Relaxed structures from a DFT study of the Si vacancy at the C core of the basal 90° Shockley partial in SiC (P63mc)

They can include metastable forms and reference structures, such as a clean host or a free molecule. Learned potentials proposed many of the starting structures, and made any amorphous part.

The defect in the dipole's cell (C448Si447, charge -1, net moment 1 μB), relaxed in r2SCAN:
895
Lattice="19.5304 -20.1947 -1.4829 17.7455 20.1947 1.5496 0 0 12.3107" pbc="T T T"
Si 10.398 -2.311 -0.075
Si 5.363 -2.242 -0.05
C 19.105 -17.97 0
Si 20.901 -17.346 0.006
C 20.984 -15.451 0.02
C 15.689 -15.425 0.005
Si 17.46 -14.803 0.014
Si 22.775 -14.828 0.029
C 17.499 -12.909 0.025
C 22.814 -12.922 0.042
Si 15.734 -12.279 0.02
Si 21.04 -12.287 0.036
C 10.428 -10.413 0.014
C 15.735 -10.398 0.028
C 21.052 -10.392 0.043
Si 13.962 -9.782 0.022
Si 19.271 -9.761 0.038
C 8.65 -7.945 0.001
C 13.941 -7.903 0.027
C 19.249 -7.864 0.047
Si 10.427 -7.364 0.01
Si 15.696 -7.261 0.04
C 10.43 -5.523 0.004
C 31.815 -5.321 0.04
Si 6.956 -4.825 -0.022
Si 12.151 -4.824 0.031
Si 28.18 -4.567 0.043
C 7.049 -2.933 -0.048
C 12.12 -2.945 0.04
C 33.742 -2.815 0.019
C 28.169 -2.596 0.018
Si 31.97 -2.148 0.005
Si 26.391 -12.321 0.058
C 26.4 -10.402 0.059
Si 24.62 -9.748 0.054
C 24.616 -7.832 0.06
C 29.973 -7.83 0.057
Si 21.021 -7.23 0.055
Si 26.4 -7.175 0.064
C 15.646 -5.376 0.053
C 20.965 -5.34 0.068
C 26.383 -5.256 0.072
Si 17.393 -4.729 0.061
Si 22.736 -4.691 0.077
C 17.278 -2.836 0.079
C 22.612 -2.799 0.097
Si 15.488 -2.22 0.076
Si 20.786 -2.186 0.089
Si 26.213 -2.064 0.108
C 15.246 -0.336 0.113
C 20.553 -0.304 0.103
Si 13.433 0.295 0.127
Si 18.752 0.321 0.095
Si 24.027 0.365 0.146
C 25.804 -0.222 0.228
C 29.64 -0.191 1.383
Si 18.244 -17.335 1.539
Si 14.83 -14.78 1.545
Si 7.773 -7.332 1.535
C 7.792 -5.469 1.522
Si 9.56 -4.895 1.51
C 9.588 -3.065 1.455
C 4.459 -2.866 1.492
Si 7.924 -2.355 1.498
Si 2.728 -2.212 1.491
Si 29.21 -2.039 1.527
C 2.955 -0.317 1.468
C 34.889 -0.293 1.526
Si 4.792 0.293 1.458
Si 36.688 0.332 1.539
Si 31.415 0.382 1.476
C 4.945 2.183 1.489
C 31.587 2.274 1.525
Si 6.782 2.763 1.501
Si 33.357 2.879 1.54
Si 28.161 3.013 1.537
C 6.822 4.67 1.525
C 28.175 4.868 1.549
Si 10.429 10.434 1.548
C 15.802 12.305 1.54
C 21.107 12.29 1.543
Si 17.587 12.93 1.539
Si 22.88 12.899 1.542
Si 12.242 12.972 1.537
C 17.651 14.823 1.525
C 22.926 14.781 1.527
Si 14.101 15.483 1.52
Si 19.443 15.453 1.524
C 19.567 17.35 1.508
Si 17.82 17.995 1.504
C 23.657 -15.472 1.567
C 18.329 -15.442 1.552
Si 20.109 -14.813 1.56
C 14.855 -12.894 1.557
C 20.151 -12.914 1.572
C 25.488 -12.949 1.593
Si 13.088 -12.273 1.553
Si 18.381 -12.284 1.567
Si 23.712 -12.296 1.584
C 13.086 -10.405 1.559
C 18.388 -10.395 1.574
C 23.725 -10.391 1.59
Si 11.312 -9.803 1.556
Si 16.612 -9.766 1.569
Si 21.942 -9.755 1.585
Si 27.292 -9.75 1.6
C 11.302 -7.939 1.556
C 16.587 -7.876 1.577
C 21.927 -7.852 1.593
C 27.296 -7.822 1.601
Si 13.055 -7.297 1.565
Si 18.351 -7.243 1.586
Si 23.707 -7.208 1.6
Si 29.08 -7.169 1.594
C 13.021 -5.425 1.573
C 18.292 -5.355 1.6
C 23.663 -5.311 1.613
C 29.093 -5.236 1.584
Si 14.745 -4.743 1.587
Si 20.051 -4.713 1.609
Si 30.926 -4.659 1.577
Si 25.444 -4.641 1.618
C 14.636 -2.838 1.603
C 19.925 -2.821 1.626
C 31.004 -2.761 1.553
C 25.344 -2.746 1.644
Si 12.843 -2.225 1.588
Si 18.117 -2.201 1.622
Si 23.48 -2.152 1.64
Si 34.674 -2.187 1.553
C 8.425 -0.495 1.601
C 17.896 -0.316 1.637
Si 16.08 0.307 1.647
Si 21.401 0.337 1.645
C 10.589 1.906 1.607
C 15.925 2.2 1.624
C 21.238 2.23 1.619
C 26.424 2.388 1.619
Si 12.324 2.745 1.611
Si 17.691 2.834 1.615
Si 22.982 2.874 1.621
C 12.231 4.647 1.59
C 17.607 4.724 1.595
C 22.915 4.762 1.597
Si 8.632 5.265 1.562
Si 14.016 5.318 1.589
Si 19.375 5.364 1.593
Si 24.662 5.428 1.588
Si 29.944 5.447 1.551
C 8.638 7.203 1.558
C 13.987 7.227 1.573
C 19.336 7.258 1.577
C 24.641 7.303 1.573
C 29.952 7.32 1.562
Si 12.201 7.853 1.567
Si 17.556 7.877 1.574
Si 22.869 7.896 1.574
Si 28.178 7.92 1.561
C 12.205 9.768 1.554
C 17.55 9.769 1.559
C 22.858 9.771 1.562
Si 15.775 10.402 1.554
Si 21.092 10.401 1.557
Si 26.397 10.384 1.56
C 12.432 -0.265 1.665
C 23.191 -0.278 1.676
C 10.921 0.34 1.78
Si 26.627 0.529 1.804
C 9.919 -0.537 2.149
Si 10.346 -2.305 2.939
Si 28.815 0.539 2.891
C 7.046 -2.935 3.04
Si 5.345 -2.244 3.03
C 5.592 -0.35 3.011
C 32.25 -0.264 3.025
Si 7.427 0.242 3.013
Si 2.075 0.321 3.008
C 7.655 2.124 3.045
C 2.242 2.213 3.025
Si 4.054 2.827 3.03
C 16.903 17.361 3.044
C 19.106 -17.972 3.078
Si 20.9 -17.347 3.085
C 20.985 -15.453 3.098
C 15.689 -15.425 3.083
Si 17.461 -14.804 3.091
Si 22.776 -14.827 3.108
C 17.499 -12.909 3.103
C 22.815 -12.922 3.12
Si 15.734 -12.278 3.098
Si 21.041 -12.287 3.114
Si 26.39 -12.321 3.136
C 10.427 -10.41 3.092
C 15.734 -10.397 3.105
C 21.052 -10.392 3.121
C 26.4 -10.402 3.137
Si 13.961 -9.778 3.1
Si 19.271 -9.761 3.116
Si 24.62 -9.749 3.132
C 8.651 -7.934 3.076
C 13.939 -7.897 3.105
C 19.249 -7.864 3.124
C 24.616 -7.832 3.138
C 29.973 -7.83 3.135
Si 10.418 -7.329 3.087
Si 15.693 -7.256 3.114
Si 21.021 -7.23 3.133
Si 26.4 -7.175 3.142
C 10.409 -5.467 3.077
C 15.637 -5.37 3.125
C 20.965 -5.339 3.145
C 31.815 -5.321 3.118
Si 6.957 -4.815 3.059
Si 12.138 -4.799 3.098
Si 17.385 -4.725 3.138
Si 28.18 -4.567 3.121
C 12.078 -2.915 3.104
C 33.743 -2.815 3.096
C 28.17 -2.596 3.095
Si 31.971 -2.149 3.082
Si 34.04 0.346 3.061
C 34.208 2.238 3.078
C 29.006 2.397 3.061
Si 9.53 2.626 3.111
Si 30.762 2.937 3.068
C 9.531 4.581 3.099
C 14.923 4.7 3.134
C 20.269 4.738 3.135
C 25.541 4.831 3.128
C 30.811 4.816 3.088
Si 5.93 5.331 3.063
Si 11.313 5.272 3.121
Si 16.7 5.347 3.131
Si 22.027 5.382 3.133
Si 27.298 5.463 3.096
C 11.307 7.201 3.107
C 16.665 7.247 3.114
C 21.993 7.271 3.116
C 27.292 7.328 3.099
Si 9.53 7.854 3.096
Si 14.878 7.862 3.111
Si 20.218 7.884 3.113
Si 25.519 7.914 3.108
C 9.536 9.779 3.087
C 14.879 9.763 3.095
C 20.209 9.771 3.099
C 25.512 9.779 3.101
Si 13.103 10.41 3.09
Si 18.439 10.403 3.095
Si 23.741 10.394 3.097
C 13.127 12.322 3.077
C 18.463 12.3 3.08
C 23.746 12.271 3.083
Si 14.921 12.941 3.075
Si 20.241 12.922 3.079
C 14.98 14.837 3.062
C 20.301 14.812 3.065
Si 22.084 15.432 3.062
Si 16.782 15.464 3.06
C 26.383 -5.256 3.15
Si 22.735 -4.69 3.155
C 17.257 -2.833 3.154
C 22.611 -2.799 3.175
Si 15.454 -2.216 3.155
Si 20.785 -2.185 3.167
Si 26.214 -2.064 3.185
C 15.182 -0.336 3.175
C 20.553 -0.303 3.18
Si 13.317 0.284 3.222
Si 18.749 0.321 3.171
Si 24.03 0.365 3.224
C 13.221 2.169 3.179
C 18.593 2.214 3.156
C 23.857 2.26 3.164
Si 15.001 2.809 3.162
Si 20.349 2.85 3.154
Si 25.567 2.962 3.156
C 25.807 -0.222 3.306
C 8.231 -0.41 4.514
C 29.642 -0.191 4.461
Si 4.713 0.298 4.541
Si 18.245 -17.336 4.619
C 23.656 -15.47 4.649
C 18.33 -15.443 4.63
Si 14.829 -14.779 4.623
Si 20.11 -14.814 4.639
C 14.854 -12.893 4.634
C 20.151 -12.914 4.65
Si 13.087 -12.272 4.63
Si 18.382 -12.284 4.644
C 13.084 -10.402 4.635
Si 11.309 -9.797 4.629
Si 16.611 -9.765 4.646
C 11.297 -7.929 4.625
Si 7.782 -7.319 4.611
Si 13.05 -7.288 4.64
C 7.808 -5.449 4.597
C 13.008 -5.411 4.648
Si 9.566 -4.823 4.606
C 4.442 -2.871 4.567
C 9.614 -2.924 4.59
C 31.005 -2.761 4.631
Si 7.912 -2.285 4.571
Si 2.714 -2.213 4.569
Si 34.674 -2.187 4.631
Si 29.21 -2.039 4.605
C 2.908 -0.317 4.552
C 34.889 -0.294 4.605
Si 36.687 0.331 4.618
Si 31.417 0.382 4.553
C 4.924 2.188 4.572
C 31.588 2.274 4.603
Si 6.759 2.784 4.588
Si 33.358 2.878 4.618
Si 28.162 3.013 4.615
C 6.813 4.682 4.609
C 28.175 4.868 4.627
Si 8.626 5.263 4.639
Si 29.944 5.447 4.629
C 8.638 7.201 4.633
C 29.951 7.321 4.639
Si 12.198 7.852 4.645
Si 28.177 7.922 4.639
C 12.203 9.768 4.631
C 17.549 9.768 4.635
C 22.859 9.775 4.639
Si 10.427 10.433 4.626
Si 15.775 10.402 4.631
Si 21.092 10.402 4.635
Si 26.398 10.391 4.637
C 15.802 12.305 4.616
C 21.109 12.291 4.62
Si 17.587 12.93 4.615
Si 22.882 12.902 4.619
Si 12.242 12.972 4.614
C 17.65 14.823 4.602
C 22.928 14.783 4.605
Si 14.101 15.483 4.598
Si 19.441 15.453 4.599
C 19.563 17.35 4.581
Si 17.817 17.995 4.579
C 18.013 19.89 4.56
C 25.489 -12.945 4.674
Si 23.712 -12.295 4.664
C 18.387 -10.395 4.651
C 23.725 -10.39 4.668
Si 21.942 -9.754 4.663
Si 27.291 -9.75 4.678
C 16.586 -7.874 4.652
C 21.927 -7.852 4.67
C 27.296 -7.822 4.679
Si 18.35 -7.242 4.662
Si 23.707 -7.208 4.678
Si 29.079 -7.169 4.672
C 18.29 -5.355 4.674
C 23.663 -5.311 4.69
C 29.094 -5.236 4.662
Si 14.743 -4.749 4.665
Si 20.049 -4.712 4.684
Si 30.926 -4.659 4.654
Si 25.445 -4.641 4.696
C 14.62 -2.861 4.684
C 19.92 -2.82 4.7
C 25.344 -2.746 4.722
Si 12.821 -2.26 4.68
Si 18.109 -2.201 4.693
Si 23.48 -2.152 4.717
C 12.402 -0.42 4.733
C 17.882 -0.317 4.703
Si 16.055 0.302 4.707
Si 21.403 0.337 4.72
C 10.398 2.034 4.703
C 15.92 2.195 4.696
C 21.239 2.231 4.696
C 26.425 2.388 4.697
Si 12.244 2.719 4.7
Si 17.687 2.831 4.69
Si 22.982 2.874 4.698
C 12.205 4.637 4.672
C 17.604 4.721 4.672
C 22.916 4.762 4.674
Si 14 5.309 4.668
Si 19.372 5.363 4.67
Si 24.662 5.429 4.665
C 13.981 7.222 4.651
C 19.335 7.257 4.654
C 24.641 7.304 4.65
Si 17.554 7.875 4.65
Si 22.869 7.898 4.651
C 23.193 -0.278 4.752
Si 10.133 0.154 4.946
Si 26.628 0.53 4.882
Si 7.347 0.234 6.017
Si 28.815 0.539 5.968
Si 6.946 -4.831 6.125
C 7.024 -2.959 6.09
Si 5.329 -2.251 6.102
C 5.538 -0.353 6.072
C 32.251 -0.264 6.104
Si 2.062 0.321 6.099
Si 34.041 0.345 6.14
C 7.63 2.123 6.139
C 2.237 2.212 6.109
C 29.006 2.396 6.138
Si 4.047 2.829 6.116
Si 30.762 2.938 6.145
Si 5.928 5.336 6.15
C 14.98 14.837 6.139
C 20.296 14.81 6.141
Si 22.077 15.429 6.139
Si 16.782 15.464 6.138
C 16.903 17.361 6.122
C 19.106 -17.972 6.16
Si 20.901 -17.347 6.169
C 20.985 -15.453 6.179
C 15.689 -15.425 6.16
Si 17.461 -14.804 6.169
Si 22.776 -14.828 6.19
C 17.498 -12.909 6.18
C 22.816 -12.922 6.2
Si 15.733 -12.277 6.175
Si 21.041 -12.287 6.192
Si 26.389 -12.318 6.219
C 10.427 -10.41 6.166
C 15.734 -10.396 6.181
C 21.052 -10.392 6.199
C 26.399 -10.401 6.216
Si 13.96 -9.777 6.175
Si 19.271 -9.761 6.193
Si 24.619 -9.748 6.21
C 8.649 -7.938 6.153
C 13.938 -7.897 6.178
C 19.249 -7.865 6.2
C 24.616 -7.832 6.216
C 29.973 -7.83 6.212
Si 10.416 -7.332 6.157
Si 15.694 -7.259 6.19
Si 21.021 -7.23 6.209
Si 26.4 -7.175 6.22
C 10.405 -5.471 6.155
C 15.639 -5.376 6.201
C 20.965 -5.34 6.221
C 26.383 -5.256 6.228
C 31.816 -5.321 6.196
Si 12.137 -4.807 6.197
Si 17.386 -4.727 6.213
Si 22.735 -4.69 6.231
Si 28.18 -4.567 6.198
C 12.074 -2.926 6.234
C 17.259 -2.835 6.227
C 33.743 -2.815 6.175
C 28.17 -2.596 6.173
Si 15.456 -2.222 6.222
Si 20.785 -2.185 6.24
Si 31.971 -2.148 6.16
C 15.183 -0.34 6.239
Si 18.749 0.321 6.238
C 13.202 2.148 6.236
C 18.593 2.214 6.228
C 34.209 2.238 6.157
C 23.857 2.26 6.241
Si 9.494 2.686 6.238
Si 14.989 2.8 6.226
Si 20.349 2.849 6.23
Si 25.567 2.962 6.233
C 9.515 4.614 6.204
C 14.918 4.695 6.209
C 20.268 4.738 6.212
C 25.541 4.831 6.205
C 30.811 4.816 6.165
Si 11.309 5.282 6.205
Si 16.697 5.344 6.206
Si 22.027 5.381 6.209
Si 27.298 5.463 6.173
C 11.306 7.207 6.187
C 16.664 7.245 6.191
C 21.993 7.27 6.192
C 27.292 7.329 6.176
Si 9.529 7.853 6.177
Si 14.878 7.863 6.186
Si 20.218 7.884 6.189
Si 25.519 7.916 6.185
C 9.535 9.779 6.166
C 14.879 9.764 6.171
C 20.208 9.77 6.175
C 25.513 9.781 6.177
Si 13.102 10.41 6.167
Si 18.438 10.402 6.171
Si 23.744 10.398 6.174
C 13.127 12.322 6.155
C 18.461 12.299 6.156
C 23.752 12.279 6.161
Si 14.92 12.941 6.153
Si 20.238 12.921 6.156
C 22.612 -2.799 6.25
Si 10.321 -2.364 6.256
Si 26.214 -2.064 6.263
C 20.553 -0.303 6.252
Si 13.307 0.252 6.261
Si 24.029 0.365 6.301
C 25.807 -0.221 6.384
C 9.791 -0.561 6.688
C 8.262 -0.557 7.382
C 29.64 -0.191 7.538
C 4.442 -2.875 7.648
Si 7.88 -2.39 7.63
C 2.917 -0.318 7.64
Si 4.728 0.296 7.628
Si 31.416 0.382 7.631
C 18.005 19.89 7.646
Si 18.243 -17.335 7.697
C 23.657 -15.473 7.731
C 18.328 -15.442 7.708
Si 14.829 -14.779 7.7
Si 20.108 -14.813 7.717
C 14.855 -12.894 7.711
C 20.151 -12.914 7.727
Si 13.088 -12.273 7.707
Si 18.381 -12.284 7.721
Si 23.712 -12.296 7.743
C 13.085 -10.403 7.712
C 18.388 -10.395 7.729
C 23.725 -10.391 7.746
Si 11.31 -9.802 7.703
Si 16.612 -9.767 7.723
Si 21.942 -9.755 7.741
C 11.298 -7.936 7.698
C 16.587 -7.877 7.728
C 21.927 -7.851 7.748
Si 7.767 -7.344 7.69
Si 13.053 -7.298 7.717
Si 18.351 -7.244 7.739
Si 29.08 -7.169 7.75
C 7.78 -5.488 7.675
C 13.02 -5.426 7.728
C 18.293 -5.357 7.749
C 29.094 -5.236 7.739
Si 9.543 -4.918 7.713
Si 14.753 -4.756 7.744
Si 30.926 -4.659 7.732
C 9.551 -3.096 7.743
C 31.004 -2.761 7.708
Si 2.715 -2.214 7.651
Si 34.674 -2.187 7.711
Si 29.21 -2.039 7.682
C 34.889 -0.294 7.686
Si 36.688 0.33 7.704
C 4.923 2.187 7.657
C 31.588 2.274 7.68
Si 6.756 2.779 7.675
Si 33.358 2.879 7.695
Si 28.162 3.013 7.692
C 6.812 4.68 7.695
C 12.23 4.662 7.748
C 17.605 4.722 7.748
C 28.175 4.868 7.704
Si 8.622 5.274 7.737
Si 14.013 5.323 7.745
Si 19.373 5.363 7.746
Si 24.662 5.429 7.742
Si 29.944 5.447 7.706
C 8.636 7.208 7.72
C 13.988 7.231 7.729
C 19.335 7.257 7.73
C 24.641 7.304 7.726
C 29.951 7.321 7.716
Si 12.2 7.855 7.724
Si 17.555 7.875 7.727
Si 22.869 7.897 7.727
Si 28.177 7.922 7.715
C 12.204 9.769 7.709
C 17.549 9.768 7.712
C 22.858 9.773 7.713
Si 10.428 10.433 7.704
Si 15.775 10.402 7.708
Si 21.091 10.4 7.711
Si 26.398 10.389 7.713
C 15.801 12.305 7.694
C 21.105 12.288 7.697
Si 17.586 12.93 7.693
Si 22.878 12.896 7.697
Si 12.242 12.972 7.692
C 17.649 14.823 7.68
C 22.919 14.774 7.681
Si 14.102 15.483 7.676
Si 19.44 15.452 7.678
C 19.56 17.349 7.663
Si 17.814 17.994 7.66
C 25.488 -12.949 7.755
Si 27.292 -9.749 7.756
C 27.296 -7.821 7.757
Si 23.706 -7.208 7.756
C 23.663 -5.311 7.767
Si 20.052 -4.713 7.76
Si 25.444 -4.641 7.773
C 14.651 -2.864 7.768
C 19.926 -2.821 7.774
C 25.343 -2.746 7.799
Si 12.868 -2.267 7.779
Si 18.119 -2.203 7.764
Si 23.479 -2.152 7.794
C 17.896 -0.318 7.771
C 23.191 -0.278 7.829
Si 16.08 0.302 7.768
Si 21.4 0.337 7.796
C 10.498 2.084 7.804
C 15.921 2.195 7.763
C 21.238 2.23 7.772
C 26.425 2.388 7.775
Si 12.289 2.76 7.779
Si 17.688 2.832 7.762
Si 22.982 2.874 7.775
C 22.915 4.762 7.751
C 12.553 -0.389 7.866
Si 10.7 0.192 8.049
Si 26.626 0.529 7.961
Si 7.511 0.203 9.024
Si 28.814 0.539 9.046
C 5.637 -0.359 9.123
C 19.104 -17.97 9.236
Si 20.899 -17.346 9.245
C 15.689 -15.425 9.238
Si 17.46 -14.803 9.247
C 10.428 -10.413 9.244
C 8.648 -7.947 9.232
Si 10.423 -7.362 9.243
C 10.419 -5.517 9.246
Si 6.943 -4.847 9.209
C 7.019 -2.973 9.181
Si 5.341 -2.25 9.178
Si 31.971 -2.148 9.238
C 32.249 -0.264 9.181
Si 2.083 0.32 9.187
Si 34.039 0.346 9.219
C 7.684 2.098 9.191
C 2.242 2.212 9.193
C 34.207 2.238 9.234
C 29.005 2.396 9.216
Si 4.054 2.824 9.2
Si 30.762 2.938 9.223
C 30.811 4.816 9.242
Si 5.93 5.329 9.233
C 9.536 9.78 9.245
Si 13.103 10.411 9.246
Si 18.438 10.402 9.249
C 13.127 12.323 9.233
C 18.46 12.298 9.234
C 23.741 12.264 9.239
Si 14.921 12.941 9.231
Si 20.237 12.919 9.233
C 14.98 14.837 9.217
C 20.295 14.808 9.22
Si 22.077 15.425 9.217
Si 16.782 15.464 9.217
C 16.903 17.361 9.203
C 20.983 -15.451 9.256
Si 22.774 -14.827 9.266
C 17.499 -12.909 9.258
C 22.814 -12.922 9.277
Si 15.734 -12.278 9.253
Si 21.04 -12.287 9.269
Si 26.391 -12.32 9.296
C 15.735 -10.398 9.26
C 21.051 -10.392 9.276
C 26.4 -10.401 9.293
Si 13.962 -9.782 9.253
Si 19.271 -9.761 9.271
Si 24.62 -9.748 9.288
C 13.941 -7.903 9.256
C 19.248 -7.864 9.278
C 24.616 -7.832 9.294
C 29.973 -7.829 9.29
Si 15.697 -7.264 9.268
Si 21.021 -7.23 9.287
Si 26.4 -7.175 9.297
C 15.649 -5.382 9.278
C 20.965 -5.34 9.299
C 26.383 -5.256 9.306
C 31.816 -5.321 9.274
Si 12.146 -4.829 9.271
Si 17.396 -4.731 9.29
Si 22.735 -4.691 9.309
Si 28.18 -4.567 9.276
C 12.094 -2.947 9.304
C 17.285 -2.839 9.304
C 22.612 -2.799 9.328
C 33.743 -2.815 9.253
C 28.169 -2.596 9.25
Si 10.324 -2.433 9.297
Si 15.498 -2.224 9.3
Si 20.785 -2.186 9.318
Si 26.213 -2.064 9.341
C 15.27 -0.34 9.32
C 20.551 -0.304 9.331
Si 13.461 0.27 9.346
Si 18.748 0.319 9.317
C 13.245 2.159 9.314
C 18.593 2.213 9.304
C 23.856 2.26 9.319
Si 9.549 2.652 9.32
Si 15.014 2.813 9.305
Si 20.348 2.849 9.306
Si 25.566 2.962 9.311
C 9.531 4.6 9.291
C 14.931 4.704 9.286
C 20.269 4.737 9.289
C 25.541 4.831 9.282
Si 11.318 5.281 9.284
Si 16.705 5.35 9.284
Si 22.027 5.381 9.286
Si 27.298 5.463 9.25
C 11.309 7.207 9.265
C 16.668 7.248 9.269
C 21.993 7.27 9.269
C 27.292 7.328 9.253
Si 9.531 7.856 9.258
Si 14.881 7.866 9.265
Si 20.218 7.883 9.267
Si 25.519 7.913 9.262
C 14.881 9.766 9.25
C 20.208 9.769 9.252
C 25.511 9.778 9.253
Si 23.739 10.389 9.252
Si 24.027 0.365 9.379
C 25.805 -0.221 9.461
C 9.925 -0.608 9.642
C 8.39 -0.551 10.452
C 29.639 -0.191 10.616
C 4.456 -2.867 10.729
Si 7.921 -2.383 10.694
Si 2.729 -2.212 10.73
C 2.972 -0.318 10.719
Si 4.823 0.288 10.705
Si 31.414 0.382 10.709
C 4.954 2.178 10.733
Si 6.796 2.745 10.745
C 19.565 17.35 10.745
Si 17.818 17.994 10.741
C 18.017 19.89 10.73
Si 18.242 -17.334 10.773
C 23.658 -15.474 10.802
C 18.328 -15.442 10.785
Si 14.83 -14.78 10.778
Si 20.108 -14.812 10.794
C 25.488 -12.951 10.827
C 14.856 -12.895 10.789
C 20.15 -12.913 10.805
Si 13.09 -12.276 10.785
Si 18.381 -12.284 10.799
Si 23.712 -12.296 10.818
C 13.088 -10.408 10.791
C 18.387 -10.395 10.807
C 23.725 -10.391 10.823
Si 11.314 -9.811 10.785
Si 16.612 -9.767 10.802
Si 21.942 -9.755 10.818
Si 27.292 -9.749 10.833
C 11.306 -7.951 10.782
C 16.587 -7.876 10.809
C 21.927 -7.851 10.826
C 27.297 -7.821 10.835
Si 7.768 -7.347 10.769
Si 13.057 -7.304 10.797
Si 18.351 -7.244 10.819
Si 23.706 -7.208 10.833
Si 29.08 -7.169 10.828
C 7.784 -5.489 10.757
C 13.03 -5.432 10.806
C 18.294 -5.357 10.831
C 23.663 -5.311 10.845
C 29.093 -5.236 10.817
Si 9.554 -4.935 10.787
Si 14.766 -4.764 10.819
Si 20.053 -4.714 10.841
Si 30.926 -4.658 10.81
C 9.57 -3.12 10.794
C 14.689 -2.877 10.836
C 31.003 -2.761 10.786
Si 12.928 -2.284 10.834
Si 34.674 -2.187 10.788
Si 29.209 -2.039 10.76
C 34.889 -0.293 10.763
Si 36.688 0.332 10.779
C 15.936 2.199 10.846
C 31.587 2.274 10.758
Si 17.697 2.835 10.842
Si 33.357 2.879 10.773
Si 28.161 3.012 10.77
C 12.231 4.645 10.823
C 6.827 4.659 10.77
C 17.61 4.725 10.827
C 22.915 4.762 10.829
C 28.175 4.868 10.782
Si 8.634 5.263 10.812
Si 14.016 5.317 10.821
Si 19.376 5.364 10.825
Si 24.662 5.428 10.82
Si 29.944 5.447 10.784
C 8.638 7.203 10.798
C 13.988 7.228 10.806
C 19.337 7.258 10.809
C 24.641 7.303 10.804
C 29.952 7.32 10.794
Si 12.202 7.855 10.801
Si 17.557 7.878 10.805
Si 22.868 7.894 10.806
Si 28.178 7.92 10.792
C 12.205 9.77 10.787
C 17.55 9.769 10.791
C 22.857 9.769 10.793
Si 10.429 10.434 10.782
Si 15.776 10.403 10.787
Si 21.09 10.398 10.79
Si 26.397 10.382 10.792
C 15.802 12.305 10.772
C 21.103 12.286 10.775
Si 17.587 12.93 10.771
Si 22.875 12.891 10.775
Si 12.242 12.972 10.77
C 17.651 14.823 10.758
C 22.915 14.769 10.761
Si 14.102 15.483 10.754
Si 19.442 15.452 10.757
Si 25.444 -4.641 10.851
C 19.929 -2.822 10.857
C 25.343 -2.746 10.877
Si 18.124 -2.204 10.85
Si 23.478 -2.152 10.872
C 12.695 -0.408 10.896
C 17.905 -0.319 10.864
C 23.189 -0.278 10.907
Si 16.099 0.306 10.866
Si 21.398 0.336 10.876
C 10.53 1.972 10.897
C 21.236 2.23 10.851
C 26.424 2.387 10.852
Si 12.304 2.73 10.855
Si 22.98 2.874 10.853
Si 26.626 0.529 11.038
Si 10.852 -0.052 11.092
Si 28.813 0.539 12.125
C 5.734 -0.361 12.239
Si 7.692 0.193 12.221
Si 2.09 0.321 12.249
C 32.249 -0.264 12.258
Si 34.038 0.346 12.295
C 7.726 2.092 12.286
C 2.246 2.213 12.262
C 34.207 2.238 12.312
C 29.005 2.396 12.294
Si 4.06 2.823 12.267
Si 30.761 2.937 12.301
C 30.811 4.816 12.32
Si 5.932 5.327 12.3
Si 27.298 5.463 12.328
C 11.311 7.204 12.341
C 16.669 7.25 12.347
C 21.993 7.27 12.348
C 27.293 7.328 12.331
Si 9.532 7.855 12.332
Si 14.881 7.864 12.342
Si 20.219 7.884 12.346
Si 25.519 7.912 12.341
C 9.537 9.78 12.322
C 14.881 9.765 12.328
C 20.208 9.769 12.332
C 25.511 9.776 12.333
Si 13.104 10.411 12.324
Si 18.439 10.403 12.328
Si 23.739 10.388 12.33
C 13.128 12.323 12.311
C 18.462 12.299 12.313
C 23.741 12.264 12.317
Si 14.921 12.941 12.309
Si 20.239 12.921 12.312
C 14.98 14.837 12.295
C 20.299 14.811 12.299
Si 22.081 15.43 12.296
Si 16.783 15.463 12.295
C 16.903 17.361 12.28
C 13.265 2.172 12.388
C 18.593 2.214 12.388
C 23.856 2.26 12.396
Si 9.587 2.627 12.371
Si 15.027 2.817 12.382
Si 20.349 2.85 12.387
Si 25.566 2.962 12.389
C 9.547 4.583 12.361
C 14.935 4.706 12.365
C 20.269 4.738 12.368
C 25.541 4.831 12.361
Si 11.323 5.277 12.356
Si 16.708 5.352 12.362
Si 22.027 5.381 12.365
C 18.022 19.891 13.798
